Relaxed structures from a DFT study of the aqueous equilibrium [Sn(OH)6]²⁻ + H2O2 ⇌ [Sn(HO2)(OH)5]²⁻ + H2O; ligand, in any protonation state: peroxide

They can include metastable forms and fragments. Learned potentials proposed many of the starting structures.

A dissolved species (6 H, 7 O and 1 Sn atoms, charge -2, singlet), relaxed in B3LYP-D4 in a continuum of water:
14
pbc="F F F"
Sn -0.269 -0.275 -0.141
O -0.693 1.662 0.71
O 0.519 2.473 0.888
O -2.296 -0.628 0.106
O -0.605 0.468 -2.05
O 0.074 -1.111 1.736
O 0.157 -2.057 -1.113
O 1.741 0.392 -0.131
H 0.421 -2.716 -0.454
H 1.017 -1.047 1.948
H -0.857 1.4 -1.979
H 2.038 0.535 -1.042
H -2.462 -0.955 1.002
H 1.215 1.859 0.519

A dissolved species (6 H, 7 O and 1 Sn atoms, charge -2, singlet), relaxed in B3LYP-D4 in a continuum of water:
14
pbc="F F F"
Sn 0.325 -0.044 -0.28
O 0.55 0.346 1.83
O -0.588 1.09 2.387
O -1.472 1.055 -0.08
O 2.222 -0.868 -0.147
O 1.283 1.72 -0.793
O -0.629 -1.851 0.145
O 0.027 -0.459 -2.292
H -2.228 0.46 -0.2
H 0.622 2.409 -0.952
H -1.151 1.214 1.571
H -0.421 -1.313 -2.38
H 2.144 -1.805 0.084
H -0.683 -1.955 1.107

A dissolved species (6 H, 7 O and 1 Sn atoms, charge -2, singlet), relaxed in B3LYP-D4 in a continuum of water:
14
pbc="F F F"
Sn 0.265 -0.132 -0.208
O 0.514 0.295 1.884
O -0.731 0.774 2.497
O -1.674 0.677 0.035
O 2.207 -0.854 -0.189
O 1.014 1.77 -0.614
O -0.528 -2.003 0.261
O 0.021 -0.559 -2.223
H -1.689 1.572 -0.337
H 1.163 1.852 -1.568
H -1.323 0.857 1.698
H -0.885 -0.345 -2.491
H 2.19 -1.798 0.032
H -0.544 -2.106 1.224

A dissolved species (6 H, 7 O and 1 Sn atoms, charge -2, singlet), relaxed in B3LYP-D4 in a continuum of water:
14
pbc="F F F"
Sn 0.094 -0.208 -0.179
O 0.414 0.123 1.919
O -0.755 0.737 2.562
O -1.787 0.691 0.136
O 1.957 -1.125 -0.207
O 0.948 1.669 -0.525
O -0.781 -2.048 0.229
O -0.32 -0.475 -2.194
H -1.776 1.588 -0.232
H 0.986 1.819 -1.482
H -1.367 0.854 1.782
H 0.424 -0.93 -2.618
H 2.636 -0.45 -0.361
H -0.673 -2.246 1.171

A dissolved species (6 H, 7 O and 1 Sn atoms, charge -2, singlet), relaxed in B3LYP-D4 in a continuum of water:
14
pbc="F F F"
Sn 0.206 -0.23 -0.078
O -0.579 2.269 1.445
O 0.637 1.582 0.992
O -0.243 -1.996 -1.067
O 0.341 -1.297 1.7
O 2.269 -0.378 -0.287
O 0.012 0.802 -1.877
O -1.815 0.242 0.343
H -0.415 -1.814 -2.003
H 0.266 -2.246 1.516
H 2.532 0.06 -1.111
H 0.218 1.737 -1.729
H -2.145 -0.365 1.023
H -1.284 1.632 1.135

A dissolved species with 12 outer waters (30 H, 19 O and 1 Sn atoms, charge -2, singlet), relaxed in B3LYP-D4 in a continuum of water:
50
pbc="F F F"
Sn -0.327 -0.1 -0.808
O -0.307 0.044 1.337
O -1.026 1.221 1.811
O -1.831 1.365 -0.649
O 1.259 -1.417 -0.548
O 1.019 1.489 -0.988
O -1.698 -1.668 -0.736
O -0.356 -0.206 -2.869
H -2.715 0.95 -0.616
H 0.615 2.172 -1.546
H -1.465 1.528 0.96
H -1.064 -0.793 -3.175
H 1.161 -2.135 -1.196
H -1.633 -2.14 0.126
O 1.342 -0.653 3.346
H 2.154 -0.148 3.107
H 0.697 -0.366 2.649
O 3.775 -0.618 0.038
H 2.863 -0.959 -0.159
H 3.888 0.086 -0.64
O -0.298 2.244 -4.069
H -0.329 1.34 -3.665
H -0.744 2.81 -3.401
O -1.569 3.654 -1.974
H -2.449 3.969 -2.226
H -1.729 2.808 -1.465
O -0.355 -3.615 -2.122
H -0.269 -4.349 -1.497
H -0.903 -2.941 -1.641
O 1.422 2.66 1.409
H 0.598 2.344 1.828
H 1.334 2.277 0.494
O 3.536 1.382 -1.901
H 2.589 1.435 -1.589
H 3.922 2.242 -1.674
O 1.257 -2.919 1.725
H 1.388 -2.232 2.419
H 1.279 -2.388 0.886
O -4.077 -0.456 -0.152
H -3.282 -0.984 -0.423
H -3.938 -0.32 0.81
O 3.412 0.917 2.313
H 2.747 1.584 2.016
H 3.576 0.365 1.509
O -1.469 -3.156 1.666
H -1.693 -4.081 1.485
H -0.479 -3.141 1.734
O -3.369 -0.069 2.574
H -3.927 0.544 3.074
H -2.532 0.426 2.411
